Relaxed point defects in Sr2Al2O5 (Ima2)

Each is one defect in a periodic cell, named by the atoms that it adds and removes. Nearby atoms may have rearranged, and its site needn't be the most stable one. Unless it was free, the lattice is the bulk crystal's, which may come from another functional.

Cu in place of one Al atom (Al19CuO50Sr20, charge -4), loosely relaxed in r2SCAN:
90
Lattice="-7.4335 2.7735 8.1345 7.4335 2.7735 8.1345 -7.4335 8.3206 -2.7115" pbc="T T T"
Sr -5.809 5.437 0.002
O -1.823 2.951 0.07
Cu -7.393 8.303 0.066
O 0.035 1.458 1.339
O -7.382 6.831 1.479
O -3.986 7.307 1.546
O -2.397 5.157 2.526
Sr -1.585 2.863 2.704
O -5.513 5.236 2.683
Al -3.919 5.938 2.693
Sr -1.694 8.222 2.736
Sr -5.825 8.386 2.827
Sr -9.008 8.297 2.861
O 0.177 4.288 4.108
O -0.088 6.92 4.067
O -0.054 1.539 4.234
O -3.803 6.741 4.23
O -7.309 6.926 4.181
O -11.107 9.67 4.224
O -7.488 9.739 4.183
O -5.002 3.113 5.205
O -2.034 8.508 5.259
Sr -5.741 5.432 5.432
Sr -1.717 5.514 5.402
Al -0.024 8.296 5.384
O -5.283 8.68 5.406
Al -3.53 2.271 5.456
O 2.106 2.492 5.517
Al 0.006 2.823 5.52
O -1.977 3.046 5.454
Al -3.686 7.967 5.489
O -9.343 8.202 5.547
Al -7.374 8.34 5.528
Sr -13.151 11.049 5.47
Sr -9.15 10.985 5.506
Al 3.705 3.164 5.581
Sr 1.741 5.648 5.583
Sr -9.147 5.693 5.555
Al -11.164 8.471 5.636
Sr -1.692 11.058 5.571
O -7.549 4.094 6.731
O 0.051 9.555 6.706
O 0.093 4.131 6.817
O -7.206 6.949 6.845
O -0.174 6.854 6.8
O -3.672 7.016 6.929
O -11.338 9.67 6.935
O -7.384 9.667 6.859
O 3.774 4.001 7.098
O -3.2 10.085 7.433
O -5.37 5.216 8.004
O -2.151 5.131 8.107
Al -7.331 5.535 8.141
Sr -1.699 8.347 8.126
Sr -5.546 8.484 8.119
Al -3.892 11.494 8.104
Sr 1.721 2.828 8.202
Al -0.073 5.477 8.176
Al 3.754 5.45 8.172
O 1.881 5.662 8.242
Al -3.751 5.84 8.231
Sr -9.032 8.222 8.222
Al -10.95 10.814 8.162
Al -7.418 11.067 8.199
O -5.58 11.14 8.231
O -9.242 10.993 8.254
O -0.045 4.115 9.52
O -0.263 6.851 9.539
O -3.734 6.887 9.625
O -7.143 7.032 9.563
O -7.386 9.695 9.596
O -3.413 12.049 9.687
O 3.778 4.593 9.807
O -4.054 4.036 10.404
Sr -1.865 5.338 10.819
Sr -5.749 5.507 10.94
Sr 1.575 5.575 10.864
Al -0.093 8.26 10.889
Al -7.078 8.398 10.89
O -2.081 8.682 10.919
O -5.222 8.774 10.911
Sr -5.707 11.231 10.908
Al -3.668 7.987 10.96
O -0.251 6.906 12.236
O -7.368 12.525 12.167
O -0.014 4.208 12.264
O -3.709 7.106 12.441
O -5.505 10.887 13.507
O -2.185 5.141 13.578
Al -0.32 5.515 13.572

Cu in place of one Al atom (Al19CuO50Sr20, charge -3, atomic moments summing to 0.3 μB), loosely relaxed in r2SCAN:
90
Lattice="-7.4335 2.7735 8.1345 7.4335 2.7735 8.1345 -7.4335 8.3206 -2.7115" pbc="T T T"
O -2.021 3.111 -0.032
Sr -5.848 5.496 0.031
Cu -7.438 8.325 0.066
O -0.076 1.539 1.273
O -7.397 6.813 1.497
O -3.967 7.369 1.588
O -2.448 5.137 2.471
Sr -1.574 2.896 2.721
O -5.523 5.275 2.689
Al -3.927 5.965 2.708
Sr -1.698 8.231 2.744
Sr -8.991 8.266 2.843
Sr -5.836 8.372 2.831
O 0.198 4.279 4.088
O -0.066 6.921 4.075
O -0.038 1.51 4.194
O -7.322 6.923 4.187
O -7.473 9.741 4.171
O -3.767 6.729 4.256
O -11.139 9.856 4.325
O -4.948 3.182 5.152
O -2.014 8.5 5.283
O -1.93 3.03 5.439
Sr -5.741 5.455 5.428
Sr -1.707 5.51 5.386
Al -0.025 8.319 5.407
O -5.278 8.653 5.413
Al -3.513 2.309 5.472
O 2.09 2.481 5.483
Al 0.05 2.816 5.497
Al -3.67 7.959 5.512
O -9.336 8.23 5.519
Al -7.398 8.341 5.524
Al -11.155 8.511 5.538
Sr -9.123 11.006 5.494
Sr -13.175 11.111 5.48
Sr -5.728 11.085 5.501
Al 3.69 3.143 5.58
Sr 1.74 5.687 5.551
Sr -1.68 11.003 5.588
O -7.598 4.128 6.719
O 0.032 9.599 6.744
O 0.145 4.158 6.821
O -0.165 6.859 6.816
O -7.241 6.966 6.84
O -7.383 9.687 6.856
O -3.656 7.021 6.96
O -11.213 9.347 7.121
O 3.769 3.886 7.151
O -3.221 10.026 7.485
O -5.399 5.262 7.988
O -2.133 5.142 8.108
Al -7.336 5.582 8.104
Sr -5.547 8.48 8.118
Al -10.946 10.74 8.136
Al -0.153 5.489 8.159
Al -3.757 5.825 8.238
O 2.17 5.875 8.178
Sr -9.011 8.29 8.219
Sr -1.706 8.33 8.161
O -9.25 11.067 8.225
Al -7.41 11.09 8.207
Al -3.89 11.425 8.192
Al 3.795 5.231 8.285
O -5.584 11.126 8.257
O 0.026 4.154 9.492
O -0.225 6.823 9.522
O -7.17 7.032 9.542
O -7.416 9.707 9.598
O -3.741 6.795 9.691
O -3.453 12.001 9.785
O 3.832 4.501 9.888
O -4.182 3.826 10.151
Sr -1.849 5.341 10.815
Sr -5.742 5.463 10.877
Sr 1.61 5.6 10.873
Al -0.085 8.248 10.889
Al -7.07 8.393 10.871
O -2.069 8.625 10.894
O -5.234 8.756 10.861
Sr -5.729 11.228 10.92
Al -3.676 7.975 10.975
O -0.25 6.899 12.224
O -7.383 12.544 12.176
O 0 4.221 12.263
O -3.728 7.129 12.484
O -2.201 5.131 13.537
Al -0.344 5.528 13.567
Sr -1.72 8.486 13.625
O -5.523 10.954 13.556

Cu in place of one Al atom (Al19CuO50Sr20, charge -1, atomic moments summing to 1 μB), loosely relaxed in r2SCAN:
90
Lattice="-7.4335 2.7735 8.1345 7.4335 2.7735 8.1345 -7.4335 8.3206 -2.7115" pbc="T T T"
O -2.164 3.097 -0.06
Sr -5.785 5.456 0.035
Cu -7.492 8.295 0.004
O -0.105 1.449 1.324
O -7.343 6.882 1.411
O -3.83 7.386 1.687
O -5.358 5.259 2.634
O -2.152 5.301 2.583
Sr -1.648 2.871 2.688
Sr -9.1 8.243 2.699
Sr -1.657 8.317 2.72
Al -3.762 5.97 2.768
Sr -5.809 8.379 2.782
O -0.102 1.411 4.103
O 0.092 4.197 4.071
O -7.344 6.917 4.096
O -0.09 6.908 4.08
O -7.572 9.706 4.078
O -3.728 6.586 4.398
O -11.147 10.065 4.471
O -5.245 3.106 5.337
O -2.036 8.528 5.336
O -5.269 8.642 5.341
O 2.088 2.494 5.393
Al -0.046 2.789 5.432
O -2.066 3.031 5.36
Sr -5.763 5.485 5.403
Sr -1.7 5.491 5.426
O -9.52 8.047 5.372
Al -7.494 8.305 5.431
Al -0.023 8.294 5.414
Sr -5.793 11.025 5.43
Al -3.683 2.368 5.545
Sr 1.666 5.584 5.451
Al -3.68 7.931 5.519
Sr -1.669 10.994 5.514
Al 3.71 3.141 5.582
Al -11.145 8.694 5.566
O -7.567 4.135 6.766
O 0.082 4.132 6.78
O -7.328 6.94 6.777
O -0.116 6.898 6.785
O -7.498 9.644 6.76
O 0.152 9.627 6.757
O -3.699 7.227 7.108
O 3.724 3.751 7.226
O -11.152 9.278 7.22
O -2.553 10.486 7.865
O -5.412 5.341 8.004
O -2.145 5.213 8.078
Al -0.01 5.517 8.142
Al -7.352 5.557 8.106
O 2.057 5.787 8.075
Sr -1.696 8.313 8.15
Sr -5.699 8.395 8.119
O -5.502 10.915 8.105
Sr -1.675 2.811 8.181
Sr -5.738 2.873 8.181
Sr -9.049 8.259 8.17
Al -10.932 10.728 8.189
Al -7.392 11.065 8.161
O -9.254 11.156 8.164
Al -3.867 11.49 8.248
Al 3.687 5.154 8.288
Al -3.759 5.892 8.256
O 0.084 4.169 9.484
O -7.283 6.946 9.486
O -0.156 6.88 9.513
O -7.456 9.68 9.537
O -7.338 12.492 9.535
O -3.726 6.644 9.83
O -3.694 12.064 9.896
O 3.688 4.607 9.954
O -4.432 3.658 10.248
Sr -1.758 5.368 10.833
Al -7.334 8.332 10.844
O -5.311 8.619 10.838
O -2.084 8.594 10.843
Sr -5.765 5.489 10.87
Sr 1.609 5.618 10.896
Al -0.088 8.28 10.869
Sr -5.758 11.07 10.899
Al -3.704 7.934 10.993
O -0.172 6.923 12.213
O -7.331 12.485 12.211
O -3.713 7.286 12.622
O -2.125 5.216 13.51
O -5.304 10.766 13.5
Al -0.115 5.526 13.57
Sr -1.689 8.377 13.612

Li in place of one Al atom (Al19LiO50Sr20, charge -2), loosely relaxed in r2SCAN:
90
Lattice="-7.4335 2.7735 8.1345 7.4335 2.7735 8.1345 -7.4335 8.3206 -2.7115" pbc="T T T"
O -4.964 8.847 -0.187
O -2.192 3.14 -0.119
Sr -5.786 5.488 0.014
Li -7.415 8.317 -0.007
O -0.137 1.546 1.25
O -7.301 6.81 1.449
O -3.711 7.325 1.769
O -5.261 5.196 2.649
Sr -9.05 8.238 2.609
Sr -5.806 8.397 2.624
Sr -1.635 2.818 2.726
O -2.063 5.296 2.654
Sr -1.659 8.389 2.727
Al -3.691 5.931 2.842
O 0.1 4.227 4.074
O -7.31 6.92 4.094
O -0.097 6.935 4.065
O -7.539 9.712 4.085
O -0.123 1.5 4.159
O -3.718 6.513 4.493
O -11.193 10.134 4.52
O -5.367 3.036 5.347
O -9.497 8.086 5.328
O -5.305 8.602 5.349
O -2.089 8.56 5.299
O 2.098 2.53 5.412
Al 0.018 2.79 5.433
O -2.172 3.1 5.385
Sr -5.761 5.471 5.414
Sr -1.677 5.486 5.44
Sr 1.665 5.596 5.431
Al -7.435 8.32 5.398
Al -0.017 8.294 5.391
Sr -5.769 11.016 5.422
Al -3.702 7.921 5.545
Al -11.127 8.71 5.548
Al -3.754 2.382 5.573
Al 3.721 3.169 5.585
Sr -1.627 11.011 5.555
O -7.564 4.163 6.735
O 0.144 9.549 6.685
O 0.093 4.123 6.778
O -7.317 6.949 6.773
O -0.108 6.873 6.769
O -7.513 9.672 6.766
O 3.749 3.727 7.248
O -3.681 7.339 7.196
O -11.129 9.266 7.214
O -2.471 10.567 7.949
O -5.335 5.31 8.006
Sr -1.667 2.816 8.13
O -2.129 5.237 8.082
Al 0.004 5.524 8.131
Al -7.41 5.58 8.094
O 2.059 5.773 8.06
Sr -9.063 8.27 8.145
Sr -5.733 8.418 8.14
Sr -1.602 8.394 8.136
O -5.488 10.921 8.097
Al -7.429 11.094 8.134
O -9.376 11.261 8.091
Sr -5.806 2.861 8.261
Al 3.692 5.155 8.274
Al -3.723 5.947 8.264
Al -11.014 10.685 8.252
Al -3.852 11.502 8.262
O 0.089 4.158 9.466
O -0.12 6.862 9.498
O -7.312 6.992 9.469
O -7.52 9.725 9.514
O 3.698 4.607 9.943
O -3.733 6.537 9.914
O -3.721 12.083 9.917
Sr -5.832 5.477 10.845
Al -7.438 8.337 10.834
O -5.308 8.618 10.78
O -2.1 8.573 10.824
Sr -1.694 5.442 10.854
Sr 1.627 5.606 10.86
Al -0.031 8.291 10.856
Sr -5.768 11.041 10.877
Al -3.717 7.917 10.993
O 0.088 4.172 12.21
O -0.129 6.946 12.19
O -7.322 12.493 12.175
O -3.722 7.338 12.651
O -5.251 10.734 13.449
O -2.127 5.249 13.466
Al 0 5.549 13.564
Sr -1.68 8.408 13.566

Li in place of one Al atom (Al19LiO50Sr20, charge -1, atomic moments summing to 0.9 μB), loosely relaxed in r2SCAN:
90
Lattice="-7.4335 2.7735 8.1345 7.4335 2.7735 8.1345 -7.4335 8.3206 -2.7115" pbc="T T T"
O -2.589 3.426 -0.261
Li -7.444 8.344 0.016
Sr -5.716 5.411 0.093
O -0.12 1.571 1.215
O -7.304 6.78 1.479
O -3.706 7.294 1.747
O -4.958 4.961 2.566
Sr -9.09 8.321 2.614
Sr -5.768 8.37 2.641
Sr -1.657 2.88 2.712
O -1.896 5.375 2.658
Sr -1.647 8.363 2.725
Al -3.558 5.901 2.808
O -7.523 9.709 4.047
O -0.12 1.508 4.133
O 0.138 4.214 4.075
O -7.325 6.905 4.059
O -0.069 6.957 4.112
O -3.683 6.54 4.435
O -11.168 10.092 4.476
O -2.32 3.181 5.277
Sr -5.736 5.455 5.308
O -9.391 8.136 5.339
O -5.253 8.638 5.289
O -2.067 8.568 5.343
O 2.073 2.529 5.423
Al 0.143 2.782 5.421
O -5.459 3.005 5.399
Sr -1.657 5.462 5.43
Al -7.47 8.322 5.387
Al -0.171 8.281 5.436
Sr -5.794 11.033 5.445
Al -3.824 2.391 5.548
Sr 1.661 5.584 5.49
Al -3.685 7.919 5.514
Al -11.04 8.69 5.545
Al 3.7 3.156 5.603
Sr -13.168 11.12 5.597
Sr -1.68 11.056 5.559
O -7.261 6.922 6.749
O 0.165 9.542 6.72
O 0.04 4.089 6.771
O -7.556 4.175 6.771
O -0.141 6.907 6.803
O -7.482 9.655 6.752
O -3.693 7.307 7.148
O 3.708 3.783 7.238
O -11.137 9.328 7.169
O -12.326 11.691 7.949
O -5.284 5.27 7.99
O -2.465 10.584 7.962
Sr -1.665 2.79 8.127
O -2.095 5.233 8.085
Al -7.134 5.576 8.075
O 1.863 5.683 8.135
Sr -1.662 8.392 8.149
Sr -5.699 8.467 8.12
O -5.495 10.95 8.071
O -9.344 11.229 8.14
Al -0.077 5.508 8.166
Al -3.685 5.948 8.246
Sr -9.032 8.306 8.16
Al -7.421 11.093 8.154
Al 3.537 5.196 8.281
Al -10.993 10.689 8.253
Al -3.858 11.518 8.253
O -7.242 6.965 9.423
O 0.014 4.148 9.505
O -7.451 9.742 9.524
O -0.216 6.885 9.559
O -7.36 12.495 9.563
O 3.713 4.598 9.914
O -3.704 6.594 9.867
O -3.772 12.087 9.905
Al -7.377 8.357 10.84
O -5.353 8.59 10.802
O -2.156 8.642 10.847
Sr -1.746 5.397 10.922
Sr -5.779 5.512 10.879
Sr 1.588 5.565 10.861
Al -0.294 8.289 10.884
Al -3.748 7.928 11.001
Sr -5.744 11.032 10.959
O -0.181 6.963 12.222
O -7.332 12.496 12.261
O -3.723 7.278 12.619
O -5.055 10.594 13.42
O -2.168 5.204 13.535
Al 0.04 5.549 13.605
Sr -1.75 8.431 13.69

Li in place of one Al atom (Al19LiO50Sr20), loosely relaxed in r2SCAN:
90
Lattice="-7.4335 2.7735 8.1345 7.4335 2.7735 8.1345 -7.4335 8.3206 -2.7115" pbc="T T T"
Li -7.575 8.295 -0.348
O -1.952 3.056 -0.033
Sr -5.843 5.558 0.01
O -0.126 1.492 1.3
O -7.336 7.603 1.319
O -7.377 9.143 1.308
O -3.992 7.353 1.534
O -2.561 5.082 2.423
O -5.701 5.44 2.615
Sr -1.626 2.906 2.718
Al -4.013 5.947 2.677
Sr -1.738 8.145 2.758
Sr -9.054 8.3 2.93
Sr -5.706 8.357 2.969
O 0.194 4.127 4.13
O -0.102 6.812 4.112
O -3.821 6.8 4.186
O -7.361 6.902 4.167
O -7.437 9.724 4.185
O -11.233 10.071 4.292
O -4.404 3.622 4.818
Sr -1.819 5.416 5.349
O -2.043 8.442 5.321
Al -3.417 2.376 5.402
O 2.019 2.512 5.432
O -1.714 2.8 5.401
O -9.61 8.086 5.408
Al -0.104 8.251 5.418
Sr -5.731 5.473 5.49
Al -3.702 7.92 5.533
Al -7.309 8.342 5.546
O -5.312 8.635 5.497
Al -11.226 8.749 5.498
Sr -1.753 10.943 5.522
Sr -9.116 11.043 5.548
Al 3.653 3.154 5.569
Sr 1.722 5.652 5.608
Sr -5.709 11.107 5.621
Al 0.125 2.901 5.659
O -7.568 4.035 6.714
O 0.037 9.553 6.713
O -0.186 6.836 6.816
O -7.302 6.975 6.84
O -7.466 9.676 6.847
O 0.161 4.187 6.914
O -3.703 6.923 6.949
O 3.726 3.887 7.147
O -11.259 9.487 7.071
O -3.124 10.076 7.513
O -5.474 5.277 8.047
O -2.132 5.153 8.118
O 2.37 6.08 8.121
Sr -1.788 8.262 8.107
Al -10.954 10.822 8.135
Sr -5.826 2.823 8.191
Al -0.268 5.523 8.174
Al -7.399 5.578 8.155
Sr -9.08 8.293 8.24
Sr -5.586 8.433 8.157
O -5.585 11.057 8.224
Al -3.896 11.418 8.213
Al 3.853 5.227 8.299
Al -3.795 5.753 8.283
O -9.247 11.09 8.264
Al -7.411 11.083 8.264
O 0.035 4.237 9.526
O -0.236 6.959 9.53
O -7.212 7.009 9.585
O -7.423 9.672 9.617
O -3.73 6.799 9.694
O -3.541 12.005 9.824
O 3.801 4.483 9.888
O -4.101 3.923 10.092
Sr -1.846 5.311 10.841
Sr -5.761 5.415 10.838
O -2.003 8.642 10.837
Sr 1.672 5.657 10.859
Al -7.057 8.354 10.892
O -5.217 8.717 10.893
Sr -5.745 11.147 10.919
Al -3.636 7.972 10.971
Al -0.139 8.145 11.05
O -7.409 12.45 12.184
O 0.056 4.211 12.286
O -0.265 6.834 12.277
O -3.666 7.217 12.541
O -2.26 5.075 13.549
O -5.374 10.81 13.477
Al -0.405 5.442 13.585
Sr -1.698 8.44 13.692

Tl in place of one Al atom (Al19O50Sr20Tl), loosely relaxed in r2SCAN:
90
Lattice="-7.4335 2.7735 8.1345 7.4335 2.7735 8.1345 -7.4335 8.3206 -2.7115" pbc="T T T"
O -2.571 3.422 -0.227
O -5.04 8.886 -0.179
Tl -7.406 8.322 -0.013
Sr -5.672 5.33 0.117
O -0.183 1.601 1.208
O -7.233 6.764 1.517
O -3.743 7.339 1.76
O -4.933 4.95 2.575
Sr -1.706 2.987 2.654
O -1.901 5.428 2.65
Sr -1.621 8.365 2.727
Al -3.565 5.938 2.806
Sr -9.131 8.294 2.792
Sr -5.739 8.379 2.835
O 0.116 4.219 4.075
O -7.353 6.902 4.107
O -0.034 6.943 4.075
O -7.56 9.702 4.088
O -0.205 1.527 4.165
O -3.692 6.576 4.43
O -11.141 10.03 4.426
O -2.167 3.13 5.342
Sr -5.738 5.468 5.305
O -2.012 8.543 5.349
O -5.23 8.661 5.333
O 2.051 2.52 5.4
O -5.367 3.016 5.372
Sr -1.65 5.515 5.427
O -9.478 8.077 5.378
Al -7.512 8.305 5.436
Al 0.04 8.253 5.389
Sr -5.807 11.038 5.438
Sr -1.67 11.006 5.381
Al -3.732 2.385 5.517
Al -0.015 2.827 5.454
Sr 1.667 5.571 5.469
Al -3.652 7.939 5.53
Al 3.686 3.144 5.573
Al -11.124 8.681 5.565
O 0.249 9.528 6.701
O 0.042 4.11 6.781
O -7.502 4.166 6.755
O -7.27 6.935 6.782
O -0.093 6.888 6.786
O -7.508 9.661 6.766
O 3.713 3.772 7.205
O -3.686 7.304 7.156
O -11.17 9.354 7.172
O -2.355 10.57 7.938
O -5.291 5.266 8.007
Sr -5.708 2.81 8.116
O -2.105 5.242 8.077
Al -7.125 5.602 8.072
O 1.887 5.647 8.132
Sr -1.639 8.285 8.103
Sr -5.702 8.466 8.113
O -5.434 10.926 8.067
Al -7.427 11.097 8.142
O -9.41 11.262 8.122
Sr -1.684 2.802 8.162
Al -0.039 5.488 8.152
Al -3.694 5.943 8.249
Sr -9.059 8.327 8.162
Al -3.787 11.491 8.226
Al 3.559 5.166 8.267
Al -11.062 10.716 8.26
O -7.243 6.976 9.445
O 0.025 4.132 9.5
O -0.186 6.879 9.546
O -7.452 9.755 9.498
O 3.752 4.562 9.892
O -3.698 6.578 9.873
O -3.69 12.092 9.865
Sr 1.626 5.544 10.844
Al -7.381 8.382 10.831
O -5.311 8.611 10.786
O -2.12 8.629 10.829
Sr -1.718 5.406 10.901
Sr -5.745 5.612 10.916
Al -0.279 8.267 10.9
Sr -5.739 11.056 10.868
Al -3.716 7.931 10.981
O 0.088 4.175 12.231
O -0.152 6.946 12.205
O -7.292 12.501 12.201
O -3.72 7.278 12.599
O -2.157 5.213 13.536
O -5.252 10.716 13.477
Al 0.061 5.547 13.556
Sr -1.72 8.383 13.719

Tl in place of one Al atom (Al19O50Sr20Tl, charge -2), loosely relaxed in r2SCAN:
90
Lattice="-7.4335 2.7735 8.1345 7.4335 2.7735 8.1345 -7.4335 8.3206 -2.7115" pbc="T T T"
O -2.754 3.584 -0.28
Sr -5.703 5.286 0.073
Tl -6.583 8.313 0.107
O -0.264 1.637 1.228
O -7.299 6.693 1.616
O -3.83 7.471 1.62
O -4.729 4.815 2.335
O -1.891 5.539 2.639
Sr -1.703 2.987 2.681
Al -3.578 6.011 2.653
Sr -9.06 8.278 2.677
Sr -1.621 8.323 2.721
Sr -5.725 8.328 3.061
O 0.11 4.242 4.081
O -0.027 6.952 4.105
O -7.591 9.677 4.126
O -0.295 1.573 4.167
O -3.839 6.685 4.239
O -7.368 6.907 4.222
O -11.164 9.974 4.366
O -1.99 8.429 5.331
O 2.092 2.415 5.403
Al -0.107 2.815 5.45
O -5.297 3.08 5.37
O -2.167 3.17 5.38
Sr -5.747 5.479 5.428
Sr -1.713 5.547 5.443
O -9.503 8.095 5.426
Al -0.078 8.24 5.426
O -5.089 8.778 5.444
Sr -5.817 11.05 5.447
Al -3.707 2.388 5.49
Sr 1.654 5.552 5.486
Al -3.629 7.877 5.529
Al -7.653 8.295 5.489
Al 3.698 3.09 5.581
Al -11.135 8.7 5.578
Sr -1.692 10.959 5.648
O 0.125 9.493 6.702
O -7.587 4.137 6.76
O 0.027 4.073 6.776
O -0.103 6.834 6.801
O -7.355 6.929 6.839
O -7.485 9.628 6.773
O -3.677 6.911 6.972
O -11.234 9.526 7.112
O 3.746 3.824 7.164
O -2.858 10.164 7.809
Sr -5.758 2.811 8.031
O -5.4 5.267 8.009
O -2.023 5.247 8.115
Al -7.183 5.613 8.132
Sr -1.675 8.209 8.149
Sr -5.577 8.461 8.092
Al -10.968 10.927 8.12
O -5.548 11.025 8.107
Sr -1.732 2.812 8.212
Al -0.083 5.452 8.171
O 1.835 5.576 8.161
Sr -9.058 8.391 8.206
O -9.239 11.094 8.242
Al -7.399 11.088 8.188
Al -3.879 11.448 8.205
Al 3.527 5.185 8.267
Al -3.716 5.712 8.352
O -0.002 4.106 9.514
O -7.224 7.016 9.483
O -7.355 9.749 9.542
O -0.205 6.838 9.604
O -3.716 6.852 9.683
O 3.81 4.484 9.842
O -3.649 12.109 9.811
O -3.896 4.081 9.932
Al -7.342 8.409 10.848
Sr -1.79 5.338 10.852
Sr -5.719 5.639 10.912
Sr 1.601 5.553 10.885
O -5.325 8.656 10.883
Sr -5.731 11.099 10.929
Al -3.734 7.978 10.992
Al -0.347 8.235 10.954
O -2.143 8.663 10.977
O -0.182 6.952 12.244
O -7.338 12.495 12.21
O 0.061 4.207 12.275
O -3.758 7.145 12.526
O -2.13 5.197 13.545
O -5.196 10.649 13.52
Al -0.168 5.536 13.584
Sr -1.798 8.378 13.761

Tl in place of one Al atom (Al19O50Sr20Tl, charge -1, atomic moments summing to 0.8 μB), loosely relaxed in r2SCAN:
90
Lattice="-7.4335 2.7735 8.1345 7.4335 2.7735 8.1345 -7.4335 8.3206 -2.7115" pbc="T T T"
O -2.597 3.452 -0.178
Tl -6.767 8.349 0.049
Sr -5.718 5.293 0.128
O -0.158 1.61 1.216
O -7.302 6.705 1.576
O -3.834 7.406 1.683
O -4.946 4.95 2.531
Sr -1.678 2.967 2.628
O -1.934 5.468 2.622
Al -3.605 5.977 2.733
Sr -9.083 8.259 2.673
Sr -1.628 8.312 2.73
Sr -5.736 8.347 3.015
O -0.248 1.55 4.149
O 0.094 4.242 4.082
O -0.036 6.938 4.087
O -7.605 9.671 4.108
O -7.385 6.903 4.176
O -3.736 6.656 4.337
O -11.147 10.003 4.411
Sr -5.746 5.457 5.329
O -1.935 8.493 5.328
O 2.09 2.445 5.413
O -5.235 3.097 5.351
O -2.099 3.101 5.367
Sr -1.691 5.533 5.432
O -9.534 8.065 5.414
Al 0.015 8.249 5.399
O -5.073 8.794 5.366
Sr -5.821 11.054 5.433
Al -3.671 2.369 5.504
Al -0.129 2.82 5.453
Sr 1.651 5.553 5.484
Al -3.582 7.953 5.516
Al -7.663 8.284 5.463
Sr -9.149 11.107 5.487
Al 3.698 3.107 5.595
Al -11.167 8.687 5.578
Sr -1.666 10.982 5.574
O -7.561 4.152 6.748
O 0.197 9.518 6.698
O 0.024 4.09 6.782
O -0.107 6.848 6.804
O -7.326 6.94 6.801
O -7.49 9.624 6.754
O -3.635 7.176 7.061
O 3.74 3.797 7.201
O -11.234 9.384 7.179
O -2.656 10.358 7.821
O -5.337 5.314 7.936
Sr -5.716 2.864 7.985
O -2.115 5.193 8.099
Al -7.145 5.622 8.091
O 1.87 5.618 8.147
Sr -1.635 8.298 8.125
Sr -5.635 8.473 8.07
O -5.525 10.989 8.104
Al -0.075 5.464 8.167
Al -3.711 5.891 8.241
Sr -9.052 8.347 8.191
Al -10.969 10.781 8.193
O -9.27 11.104 8.187
Al -7.409 11.082 8.169
Al -3.861 11.476 8.219
Al 3.549 5.168 8.291
O -0.005 4.117 9.503
O -7.222 7 9.459
O -7.396 9.736 9.528
O -0.23 6.828 9.577
O -3.713 6.731 9.767
O 3.745 4.561 9.913
O -3.666 12.07 9.856
O -4.291 3.842 10.233
Sr -1.83 5.312 10.838
Al -7.351 8.395 10.839
Sr 1.589 5.548 10.899
Sr -5.711 5.675 10.946
Al -0.331 8.22 10.929
O -5.323 8.628 10.852
O -2.137 8.643 10.917
Sr -5.741 11.09 10.887
Al -3.726 7.959 10.993
O -0.216 6.927 12.228
O -7.313 12.508 12.19
O 0.043 4.19 12.256
O -3.746 7.196 12.568
O -5.271 10.696 13.487
O -2.128 5.204 13.557
Al -0.194 5.528 13.568
Sr -1.778 8.371 13.752

Tl in place of one Al atom (Al19O50Sr20Tl, charge +2), loosely relaxed in r2SCAN:
90
Lattice="-7.4335 2.7735 8.1345 7.4335 2.7735 8.1345 -7.4335 8.3206 -2.7115" pbc="T T T"
Tl -7.444 8.451 -0.242
O -2.665 3.598 -0.122
Sr -5.508 5.288 0.11
O -0.376 1.811 1.375
O -7.156 6.39 1.545
O -3.886 7.251 1.641
O -7.282 7.844 1.711
O -4.378 4.541 2.48
Sr -2.003 3.217 2.566
O -1.818 5.653 2.719
Al -3.528 5.968 2.775
Sr -9.36 8.341 2.794
Sr -1.624 8.339 2.783
Sr -5.511 8.479 3.115
O -7.636 9.72 3.85
O 0.049 4.086 4.084
O -7.329 6.915 4.135
O 0.063 6.906 4.099
O -3.845 6.742 4.321
O -11.117 9.918 4.282
O -4.196 9.484 4.978
O 1.902 2.548 5.325
O -2.055 3.068 5.306
O -9.588 7.965 5.333
Sr -5.757 5.483 5.43
Al -7.791 8.146 5.428
Sr -1.959 10.885 5.382
Al -3.703 2.469 5.466
O -5.309 3.143 5.462
Al 3.596 3.071 5.515
Sr 1.711 5.523 5.465
Sr -1.639 5.568 5.453
Al -3.444 8.033 5.46
Al 0.127 8.209 5.46
O -1.745 8.321 5.475
Al -11.171 8.683 5.526
Al -0.049 2.96 5.564
O -7.465 9.537 6.543
O -7.392 6.892 6.774
O 0.375 9.507 6.772
O -7.636 4.141 6.901
O 3.648 4.096 6.91
O 0.033 4.172 6.859
O -0.002 6.845 6.875
O -3.878 7.292 6.963
O -11.156 9.505 7.04
O -12.446 11.829 7.872
Sr -5.663 2.816 8.037
O -2.244 5.22 7.996
O -5.421 5.321 8.059
Al -7.243 5.647 8.112
Al -3.798 5.981 8.134
Sr -1.643 8.185 8.139
Sr -5.743 8.509 8.123
O -2.36 10.465 8.128
O -5.492 10.971 8.079
Sr -1.716 2.821 8.181
Sr 1.64 2.822 8.215
Al 3.54 5.22 8.237
Al 0.012 5.51 8.214
Sr -9.083 8.464 8.169
Al -11.115 10.789 8.219
O -9.415 11.25 8.178
Al -3.797 11.437 8.178
O 1.861 5.616 8.276
Al -7.446 11.237 8.255
O -7.302 7.088 9.438
O -7.436 9.839 9.476
O -0.05 4.14 9.555
O 3.856 4.269 9.633
O -3.679 6.813 9.643
O -0.224 6.847 9.675
O -3.75 12.302 9.686
Sr -5.7 5.763 10.838
Al -7.366 8.459 10.814
O -5.338 8.653 10.789
Sr -1.84 5.416 10.914
Sr 1.635 5.518 10.937
Al -3.737 7.982 10.915
O -2.148 8.689 10.949
Sr -5.716 11.137 10.9
Al -0.405 8.208 11.079
O -7.315 12.511 12.236
O 0.04 4.231 12.302
O -0.218 6.951 12.345
O -3.765 7.019 12.351
O -5.281 10.695 13.527
O -2.192 5.196 13.599
Al -0.13 5.548 13.648
Sr -1.909 8.268 13.834
